Relaxed structures: amorphous Sr0.9Zr0.1O1.1 on 4H-SiC

The learned potential PET-MAD made the insulator by melting and quenching. DFT then relaxed each cell, the stacks only partly.

A periodic stack with two interfaces, and hydrogen caps where the channel is cut (C120H24O60Si120Sr40Zr4), relaxed in r2SCAN:
368
Lattice="9.2284 5.328 0 -9.2284 5.328 0 0 0 52.5038" pbc="T T T"
Si -1.521 2.673 0.048
Si -6.142 5.308 0.008
Si 4.618 7.969 0.009
Si 1.508 2.693 0.066
C 4.63 4.451 0.528
C 3.08 1.781 0.591
C -1.548 4.441 0.637
C 7.718 4.457 0.596
C -3.084 7.085 0.569
C -0.007 7.088 0.589
C 3.059 7.104 0.636
C 6.17 7.092 0.626
C 0.004 1.781 0.692
C -4.628 4.406 0.667
C 1.513 4.457 0.65
C 1.558 9.743 0.657
Si -0.001 1.779 2.535
Si 3.081 1.781 2.492
Si -4.616 4.438 2.518
Si -1.539 4.449 2.506
Si 4.621 4.446 2.459
Si 1.53 4.452 2.514
Si 7.694 4.451 2.484
Si -3.079 7.104 2.472
Si 0 7.103 2.484
Si 3.07 7.111 2.503
Si 6.155 7.101 2.503
Si 1.541 9.764 2.513
C -1.538 0.888 3.142
C 1.538 0.888 3.142
C -6.152 3.552 3.142
C -3.076 3.552 3.142
C 0 3.552 3.142
C 3.076 3.552 3.142
C 6.152 3.552 3.142
C -4.614 6.216 3.142
C -1.538 6.216 3.142
C 1.538 6.216 3.142
C 4.614 6.216 3.142
C 0 8.88 3.142
Si -1.538 0.888 5.036
Si 1.538 0.888 5.036
Si -6.152 3.552 5.036
Si -3.076 3.552 5.036
Si 0 3.552 5.036
Si 3.076 3.552 5.036
Si 6.152 3.552 5.036
Si -4.614 6.216 5.036
Si -1.538 6.216 5.036
Si 1.538 6.216 5.036
Si 4.614 6.216 5.036
Si 0 8.88 5.036
C -3.076 1.776 5.666
C 0 1.776 5.666
C 3.076 1.776 5.666
C -7.69 4.44 5.666
C -4.614 4.44 5.666
C -1.538 4.44 5.666
C 1.538 4.44 5.666
C 4.614 4.44 5.666
C 7.69 4.44 5.666
C -3.076 7.104 5.666
C 0 7.104 5.666
C 3.076 7.104 5.666
Si -3.076 1.776 7.554
Si 0 1.776 7.554
Si 3.076 1.776 7.554
Si -7.69 4.44 7.554
Si -4.614 4.44 7.554
Si -1.538 4.44 7.554
Si 1.538 4.44 7.554
Si 4.614 4.44 7.554
Si 7.69 4.44 7.554
Si -3.076 7.104 7.554
Si 0 7.104 7.554
Si 3.076 7.104 7.554
C 0 0 8.178
C -4.614 2.664 8.178
C -1.538 2.664 8.178
C 1.538 2.664 8.178
C 4.614 2.664 8.178
C -6.152 5.328 8.178
C -3.076 5.328 8.178
C 0 5.328 8.178
C 3.076 5.328 8.178
C 6.152 5.328 8.178
C -1.538 7.992 8.178
C 1.538 7.992 8.178
Si 0 0 10.071
Si -4.614 2.664 10.071
Si -1.538 2.664 10.071
Si 1.538 2.664 10.071
Si 4.614 2.664 10.071
Si -6.152 5.328 10.071
Si -3.076 5.328 10.071
Si 0 5.328 10.071
Si 3.076 5.328 10.071
Si 6.152 5.328 10.071
Si -1.538 7.992 10.071
Si 1.538 7.992 10.071
C -3.076 1.776 10.702
C 0 1.776 10.702
C 3.076 1.776 10.702
C -7.69 4.44 10.702
C -4.614 4.44 10.702
C -1.538 4.44 10.702
C 1.538 4.44 10.702
C 4.614 4.44 10.702
C 7.69 4.44 10.702
C -3.076 7.104 10.702
C 0 7.104 10.702
C 3.076 7.104 10.702
H -3.076 1.776 11.772
H 0 1.776 11.772
H 3.076 1.776 11.772
H -7.69 4.44 11.772
H -4.614 4.44 11.772
H -1.538 4.44 11.772
H 1.538 4.44 11.772
H 4.614 4.44 11.772
H 7.69 4.44 11.772
H -3.076 7.104 11.772
H 0 7.104 11.772
H 3.076 7.104 11.772
H -3.076 1.776 15.632
H 0 1.776 15.632
H 3.076 1.776 15.632
H -7.69 4.44 15.632
H -4.614 4.44 15.632
H -1.538 4.44 15.632
H 1.538 4.44 15.632
H 4.614 4.44 15.632
H 7.69 4.44 15.632
H -3.076 7.104 15.632
H 0 7.104 15.632
H 3.076 7.104 15.632
C -3.076 1.776 16.702
C 0 1.776 16.702
C 3.076 1.776 16.702
C -7.69 4.44 16.702
C -4.614 4.44 16.702
C -1.538 4.44 16.702
C 1.538 4.44 16.702
C 4.614 4.44 16.702
C 7.69 4.44 16.702
C -3.076 7.104 16.702
C 0 7.104 16.702
C 3.076 7.104 16.702
Si 0 0 17.333
Si -4.614 2.664 17.333
Si -1.538 2.664 17.333
Si 1.538 2.664 17.333
Si 4.614 2.664 17.333
Si -6.152 5.328 17.333
Si -3.076 5.328 17.333
Si 0 5.328 17.333
Si 3.076 5.328 17.333
Si 6.152 5.328 17.333
Si -1.538 7.992 17.333
Si 1.538 7.992 17.333
C 0 0 19.227
C -4.614 2.664 19.227
C -1.538 2.664 19.227
C 1.538 2.664 19.227
C 4.614 2.664 19.227
C -6.152 5.328 19.227
C -3.076 5.328 19.227
C 0 5.328 19.227
C 3.076 5.328 19.227
C 6.152 5.328 19.227
C -1.538 7.992 19.227
C 1.538 7.992 19.227
Si -3.076 1.776 19.85
Si 0 1.776 19.85
Si 3.076 1.776 19.85
Si -7.69 4.44 19.85
Si -4.614 4.44 19.85
Si -1.538 4.44 19.85
Si 1.538 4.44 19.85
Si 4.614 4.44 19.85
Si 7.69 4.44 19.85
Si -3.076 7.104 19.85
Si 0 7.104 19.85
Si 3.076 7.104 19.85
C -3.076 1.776 21.738
C 0 1.776 21.738
C 3.076 1.776 21.738
C -7.69 4.44 21.738
C -4.614 4.44 21.738
C -1.538 4.44 21.738
C 1.538 4.44 21.738
C 4.614 4.44 21.738
C 7.69 4.44 21.738
C -3.076 7.104 21.738
C 0 7.104 21.738
C 3.076 7.104 21.738
Si -1.538 0.888 22.369
Si 1.538 0.888 22.369
Si -6.152 3.552 22.369
Si -3.076 3.552 22.369
Si 0 3.552 22.369
Si 3.076 3.552 22.369
Si 6.152 3.552 22.369
Si -4.614 6.216 22.369
Si -1.538 6.216 22.369
Si 1.538 6.216 22.369
Si 4.614 6.216 22.369
Si 0 8.88 22.369
C -1.538 0.888 24.262
C 1.538 0.888 24.262
C -6.152 3.552 24.262
C -3.076 3.552 24.262
C 0 3.552 24.262
C 3.076 3.552 24.262
C 6.152 3.552 24.262
C -4.614 6.216 24.262
C -1.538 6.216 24.262
C 1.538 6.216 24.262
C 4.614 6.216 24.262
C 0 8.88 24.262
Si -3.074 1.783 24.898
Si -0.004 1.789 24.915
Si 3.078 1.779 24.899
Si -4.625 4.442 24.892
Si 1.542 4.447 24.906
Si 4.621 4.444 24.874
Si -1.543 4.453 24.923
Si -3.07 7.108 24.9
Si 0.004 7.108 24.92
Si 3.075 7.105 24.898
Si -1.535 9.762 24.905
Si 1.535 9.766 24.904
C 4.655 4.443 26.721
C -3.071 1.791 26.775
C -0.012 1.818 26.816
C 3.084 1.784 26.777
C -4.667 4.432 26.756
C -1.563 4.485 26.827
C 1.561 4.458 26.784
C -3.063 7.109 26.774
C 0.02 7.105 26.823
C 3.08 7.091 26.77
C -1.522 9.748 26.791
C 1.516 9.762 26.788
Si -0.01 0.034 27.411
Si 1.567 2.704 27.425
Si 4.638 2.691 27.37
Si -6.197 5.341 27.426
Si 3.152 5.314 27.409
Si 6.176 5.34 27.382
Si -3.185 5.355 27.429
Si 4.601 7.993 27.401
Si -1.578 2.726 27.453
Si 0.028 5.335 27.457
Si -1.526 7.969 27.472
Si 1.575 7.988 27.451
O -0.036 0.106 29.039
O 4.709 2.746 28.981
O 1.633 2.751 29.047
O 3.368 5.24 29.007
O 6.268 5.346 29
O -6.361 5.354 29.049
O -3.484 5.388 29.021
O 4.581 7.962 29.013
O -1.68 2.857 29.102
O 0.092 5.324 29.095
O -1.491 7.912 29.143
O 1.665 7.959 29.11
Sr 0.016 1.983 30.382
Sr 6.137 3.666 30.426
Sr -1.82 5.147 30.364
Sr 1.933 5.958 30.39
Sr -5.941 7.14 30.41
Sr 0.17 9.071 30.439
Sr 5.976 7.011 30.521
Sr -5.622 3.885 30.622
O 7.271 5.296 32.145
O -2.298 3.561 32.245
O 1.571 2.475 32.308
O -4.568 5.535 32.343
O 3.543 6.963 32.259
O 1.624 9.228 32.535
Sr -0.55 2.516 33.664
Zr -3.437 4.471 33.674
Sr 2.473 4.226 33.773
Sr -6.617 6.05 33.751
Sr 5.535 6.109 33.856
Zr 2.594 7.895 33.856
Sr -0.636 9.582 33.908
O -5.402 3.989 34.609
O -2.514 5.862 34.708
O -2.856 2.766 34.929
O 3.321 6.236 34.925
O 0.808 7.815 34.865
O 0.591 3.936 35.079
O 3.393 2.616 35.183
O 0.468 0.694 35.269
O 6.698 4.689 35.465
Sr -0.286 5.911 35.949
Sr -3.605 7.803 35.882
Sr -1.603 1.34 36.623
Sr 1.606 2.582 36.77
Sr 0.888 9.284 36.878
Sr -4.38 3.703 36.964
Sr 3.436 5.646 37.209
O -4.117 5.998 37.736
O 2.764 8.01 37.834
O -0.721 7.399 37.926
O 4.767 3.63 38.102
O 1.344 4.853 38.091
O -2.448 3.045 38.381
O 8.754 5.506 38.406
Sr -2.055 9.066 38.924
Zr -4.85 7.267 39.031
Sr -1.951 5.391 39.191
O 2.41 1.782 39.334
Sr 1.153 6.944 39.341
Sr -2.151 1.509 40.175
Sr 1.151 3.73 40.261
O -3.362 7.131 40.317
Sr -8.415 5.502 40.432
O -0.2 5.743 40.937
O -1.317 9.834 41.082
O -0.211 2.122 41.268
Sr -2.042 7.865 42.24
Sr 0.381 5.479 43.377
Sr -0.858 1.596 43.557
O -1.193 7.035 44.231
O -0.312 3.589 44.717
O 0.257 0.267 45.065
O 1.49 6.475 45.324
Sr 0.139 8.559 45.586
Sr 3.614 6.268 45.855
Sr -0.711 5.526 46.28
Sr 0.587 2.189 46.46
O -0.419 7.612 47.784
O 4.001 6.811 48.047
O 1.647 3.649 48.29
O -1.346 4.329 48.283
O -0.531 1.599 48.468
Sr -2.953 2.289 49.236
Sr 1.356 6.244 49.172
Sr -2.075 6.376 49.44
Sr -0.862 9.79 49.38
Zr -0.054 3.298 49.515
Sr 4.445 4.75 49.501
Sr 3.197 8.796 49.511
Sr 2.789 1.718 49.589
O 4.591 2.67 50.733
O 6.316 5.424 50.727
O -0.11 5.221 50.778
O 1.505 7.993 50.811
O -1.42 2.691 50.933
O 1.398 2.794 50.949
O -3.217 5.078 50.858
O -6.082 5.253 50.9
O 2.861 5.4 50.874
O -8.905 5.484 50.92
O 4.641 7.848 50.905
O -1.519 8.077 50.854
Si -3.12 5.274 52.443
Si -0.032 5.319 52.438
Si 6.211 5.362 52.381
Si -4.601 7.994 52.386
Si 1.523 8.001 52.443
Si 0.076 0.044 52.488
Si 3.029 5.357 52.479
Si -1.533 8.018 52.459

A periodic stack with two interfaces, and hydrogen caps where the channel is cut (C120H24O60Si120Sr40Zr4), relaxed in r2SCAN:
368
Lattice="9.2284 5.328 0 -9.2284 5.328 0 0 0 50.976" pbc="T T T"
Si 1.514 2.663 0.405
Si 4.627 2.68 0.451
C 3.086 7.058 0.538
C 1.553 9.748 0.543
C -0.005 1.737 0.603
C -1.563 4.412 0.579
C 7.687 4.441 0.625
C -4.638 4.455 0.598
C -0.001 7.079 0.592
C 6.151 7.099 0.58
C 3.073 1.781 0.682
C 1.502 4.438 0.668
C 4.624 4.454 0.662
C -3.068 7.107 0.66
Si -3.076 1.782 2.467
Si -0.013 1.766 2.536
Si -4.622 4.429 2.475
Si -1.55 4.43 2.47
Si 0.002 7.103 2.472
Si 3.079 7.099 2.451
Si 1.543 9.75 2.453
Si -1.531 9.768 2.492
Si 1.525 4.453 2.558
Si 4.625 4.457 2.562
Si -6.153 7.092 2.606
Si -3.064 7.102 2.559
C -1.538 0.888 3.142
C 1.538 0.888 3.142
C -6.152 3.552 3.142
C -3.076 3.552 3.142
C 0 3.552 3.142
C 3.076 3.552 3.142
C 6.152 3.552 3.142
C -4.614 6.216 3.142
C -1.538 6.216 3.142
C 1.538 6.216 3.142
C 4.614 6.216 3.142
C 0 8.88 3.142
Si -1.538 0.888 5.036
Si 1.538 0.888 5.036
Si -6.152 3.552 5.036
Si -3.076 3.552 5.036
Si 0 3.552 5.036
Si 3.076 3.552 5.036
Si 6.152 3.552 5.036
Si -4.614 6.216 5.036
Si -1.538 6.216 5.036
Si 1.538 6.216 5.036
Si 4.614 6.216 5.036
Si 0 8.88 5.036
C -3.076 1.776 5.666
C 0 1.776 5.666
C 3.076 1.776 5.666
C -7.69 4.44 5.666
C -4.614 4.44 5.666
C -1.538 4.44 5.666
C 1.538 4.44 5.666
C 4.614 4.44 5.666
C 7.69 4.44 5.666
C -3.076 7.104 5.666
C 0 7.104 5.666
C 3.076 7.104 5.666
Si -3.076 1.776 7.554
Si 0 1.776 7.554
Si 3.076 1.776 7.554
Si -7.69 4.44 7.554
Si -4.614 4.44 7.554
Si -1.538 4.44 7.554
Si 1.538 4.44 7.554
Si 4.614 4.44 7.554
Si 7.69 4.44 7.554
Si -3.076 7.104 7.554
Si 0 7.104 7.554
Si 3.076 7.104 7.554
C 0 0 8.178
C -4.614 2.664 8.178
C -1.538 2.664 8.178
C 1.538 2.664 8.178
C 4.614 2.664 8.178
C -6.152 5.328 8.178
C -3.076 5.328 8.178
C 0 5.328 8.178
C 3.076 5.328 8.178
C 6.152 5.328 8.178
C -1.538 7.992 8.178
C 1.538 7.992 8.178
Si 0 0 10.071
Si -4.614 2.664 10.071
Si -1.538 2.664 10.071
Si 1.538 2.664 10.071
Si 4.614 2.664 10.071
Si -6.152 5.328 10.071
Si -3.076 5.328 10.071
Si 0 5.328 10.071
Si 3.076 5.328 10.071
Si 6.152 5.328 10.071
Si -1.538 7.992 10.071
Si 1.538 7.992 10.071
C -3.076 1.776 10.702
C 0 1.776 10.702
C 3.076 1.776 10.702
C -7.69 4.44 10.702
C -4.614 4.44 10.702
C -1.538 4.44 10.702
C 1.538 4.44 10.702
C 4.614 4.44 10.702
C 7.69 4.44 10.702
C -3.076 7.104 10.702
C 0 7.104 10.702
C 3.076 7.104 10.702
H -3.076 1.776 11.772
H 0 1.776 11.772
H 3.076 1.776 11.772
H -7.69 4.44 11.772
H -4.614 4.44 11.772
H -1.538 4.44 11.772
H 1.538 4.44 11.772
H 4.614 4.44 11.772
H 7.69 4.44 11.772
H -3.076 7.104 11.772
H 0 7.104 11.772
H 3.076 7.104 11.772
H -3.076 1.776 15.632
H 0 1.776 15.632
H 3.076 1.776 15.632
H -7.69 4.44 15.632
H -4.614 4.44 15.632
H -1.538 4.44 15.632
H 1.538 4.44 15.632
H 4.614 4.44 15.632
H 7.69 4.44 15.632
H -3.076 7.104 15.632
H 0 7.104 15.632
H 3.076 7.104 15.632
C -3.076 1.776 16.702
C 0 1.776 16.702
C 3.076 1.776 16.702
C -7.69 4.44 16.702
C -4.614 4.44 16.702
C -1.538 4.44 16.702
C 1.538 4.44 16.702
C 4.614 4.44 16.702
C 7.69 4.44 16.702
C -3.076 7.104 16.702
C 0 7.104 16.702
C 3.076 7.104 16.702
Si 0 0 17.333
Si -4.614 2.664 17.333
Si -1.538 2.664 17.333
Si 1.538 2.664 17.333
Si 4.614 2.664 17.333
Si -6.152 5.328 17.333
Si -3.076 5.328 17.333
Si 0 5.328 17.333
Si 3.076 5.328 17.333
Si 6.152 5.328 17.333
Si -1.538 7.992 17.333
Si 1.538 7.992 17.333
C 0 0 19.227
C -4.614 2.664 19.227
C -1.538 2.664 19.227
C 1.538 2.664 19.227
C 4.614 2.664 19.227
C -6.152 5.328 19.227
C -3.076 5.328 19.227
C 0 5.328 19.227
C 3.076 5.328 19.227
C 6.152 5.328 19.227
C -1.538 7.992 19.227
C 1.538 7.992 19.227
Si -3.076 1.776 19.85
Si 0 1.776 19.85
Si 3.076 1.776 19.85
Si -7.69 4.44 19.85
Si -4.614 4.44 19.85
Si -1.538 4.44 19.85
Si 1.538 4.44 19.85
Si 4.614 4.44 19.85
Si 7.69 4.44 19.85
Si -3.076 7.104 19.85
Si 0 7.104 19.85
Si 3.076 7.104 19.85
C -3.076 1.776 21.738
C 0 1.776 21.738
C 3.076 1.776 21.738
C -7.69 4.44 21.738
C -4.614 4.44 21.738
C -1.538 4.44 21.738
C 1.538 4.44 21.738
C 4.614 4.44 21.738
C 7.69 4.44 21.738
C -3.076 7.104 21.738
C 0 7.104 21.738
C 3.076 7.104 21.738
Si -1.538 0.888 22.369
Si 1.538 0.888 22.369
Si -6.152 3.552 22.369
Si -3.076 3.552 22.369
Si 0 3.552 22.369
Si 3.076 3.552 22.369
Si 6.152 3.552 22.369
Si -4.614 6.216 22.369
Si -1.538 6.216 22.369
Si 1.538 6.216 22.369
Si 4.614 6.216 22.369
Si 0 8.88 22.369
C -1.538 0.888 24.262
C 1.538 0.888 24.262
C -6.152 3.552 24.262
C -3.076 3.552 24.262
C 0 3.552 24.262
C 3.076 3.552 24.262
C 6.152 3.552 24.262
C -4.614 6.216 24.262
C -1.538 6.216 24.262
C 1.538 6.216 24.262
C 4.614 6.216 24.262
C 0 8.88 24.262
Si -1.542 4.447 24.85
Si -3.092 7.102 24.848
Si 0.011 1.767 24.865
Si 3.078 1.784 24.945
Si -7.676 4.442 24.942
Si -4.621 4.446 24.944
Si 1.548 4.44 24.928
Si 4.607 4.446 24.918
Si 7.688 4.441 24.853
Si 0.018 7.092 24.872
Si 3.08 7.112 24.946
Si 6.133 7.102 24.856
C -1.55 4.454 26.74
C -3.086 7.112 26.73
C -0.012 1.75 26.789
C 3.082 1.802 26.847
C 1.543 4.445 26.803
C -7.672 4.456 26.842
C -4.605 4.475 26.835
C 4.62 4.473 26.787
C 0.021 7.072 26.799
C 3.091 7.12 26.841
C 6.132 7.107 26.757
C -1.539 9.763 26.763
Si -1.557 2.675 26.968
Si -1.527 7.966 26.974
Si 4.638 2.717 27.449
Si 6.149 5.343 27.436
Si -4.604 2.713 27.506
Si 1.52 2.684 27.473
Si -0.009 5.264 27.475
Si 3.083 5.334 27.511
Si -3.06 5.366 27.474
Si 1.557 8.003 27.492
Si -0.001 10.608 27.471
Si -6.126 5.367 27.566
O -0.153 5.129 29.049
O 6.321 5.431 29.028
O -2.873 5.573 29.031
O -4.378 8.107 29.036
O 1.296 2.603 29.059
O -4.41 2.725 29.1
O 3.097 5.294 29.127
O 1.435 7.958 29.091
O -0.164 10.559 29.073
O -6.093 5.412 29.194
Sr -0.845 2.004 30.132
Sr -2.299 8.611 30.14
Sr 1.242 6.061 30.537
Sr 3.092 2.594 30.567
Sr -4.125 4.596 30.714
Sr 4.809 6.23 30.682
Sr 1.423 9.783 30.662
O 0.617 1.229 31.899
O 6.182 4.592 31.887
O -2.684 2.768 31.965
O 0.007 8.075 32.091
O 2.4 4.591 32.197
O -4.294 6.888 32.375
O -5.446 3.5 32.635
Sr 0.638 3.232 33.225
Sr 8.087 5.197 33.156
Sr -1.881 7.057 33.394
Sr 4.488 3.899 33.468
Sr 1.989 7.594 33.627
Zr -3.615 2.699 33.787
Sr -5.743 5.7 33.89
O 4.494 6.457 34.4
O -1.849 1.924 34.713
O 2.334 2.589 34.723
O -2.219 8.973 34.83
O -0.168 5.955 34.943
O -3.905 4.227 35.129
O 1.628 9.561 35.122
Sr 1.924 4.859 35.889
Sr 6.316 5.574 36.15
Sr -0.188 8.274 36.23
Sr 0.796 1.264 36.265
Sr -1.618 4.704 36.608
Sr -5.871 3.881 36.776
O 1.984 7.091 37.242
O 0.621 3.54 37.3
O 8.354 4.916 37.464
O 4.237 4.99 37.722
O -6.669 5.884 38.003
O -2.604 6.245 38.247
Zr 3.162 6.379 38.658
Sr -2.827 8.656 38.71
Sr 2.42 2.918 38.898
O 3.985 8.068 39.244
Sr -8.566 5.074 39.441
Sr -4.665 5.639 39.527
O 4.587 2.683 40.208
O 2.336 5.566 40.304
O -1.338 9.445 40.57
O 0.934 1.933 40.748
O -6.447 5.053 41.25
Sr 0.26 4.472 41.468
Sr 2.923 7.991 41.628
Sr -1.227 0.739 42.03
Sr -2.4 7.828 41.951
Sr 3.87 4.306 42.081
Zr 2.246 1.374 42.327
O -0.827 6.165 42.821
O 1.701 3.488 43.034
O -5.166 7.271 43.124
O 3.641 6.492 43.269
O 0.804 0.515 43.434
O 6.49 4.419 43.481
O -1.823 2.638 43.568
Sr 5.717 6.533 44.517
Sr -1.963 5.061 44.553
Sr 1.775 5.796 44.811
Sr 0.221 2.455 44.859
Sr -0.396 9.453 44.971
Sr 5.04 3.004 45.124
O 1.114 7.936 46.029
O -0.124 4.578 46.146
O 3.28 4.412 46.315
O -3.031 6.421 46.296
O 0.026 0.685 46.595
O 7.048 4.151 46.753
O 6.288 7.008 46.825
Sr -0.356 6.862 47.642
Sr -2.677 3.917 47.828
Sr -7.507 4.443 47.809
Zr 7.599 5.762 47.782
Sr 1.391 3.722 47.902
Sr 4.137 6.228 47.884
Sr -3.632 7.672 48.243
O 1.521 7.87 49.23
O -1.41 2.462 49.256
O -4.549 2.804 49.256
O 0.04 5.136 49.302
O 6.062 5.248 49.302
O 9.126 5.279 49.285
O -6.169 5.762 49.309
O 3.032 4.805 49.396
O -3.126 5.577 49.367
O -1.611 7.996 49.354
Si 1.54 7.936 50.837
Si -1.541 2.629 50.863
Si -4.608 2.689 50.857
Si 3.053 5.243 50.947
Si -3.104 5.333 50.943
Si -0.045 5.303 50.897
Si 6.166 5.326 50.923
Si -6.147 5.355 50.867
Si -1.514 8.004 50.941
Si -0.006 10.598 50.898
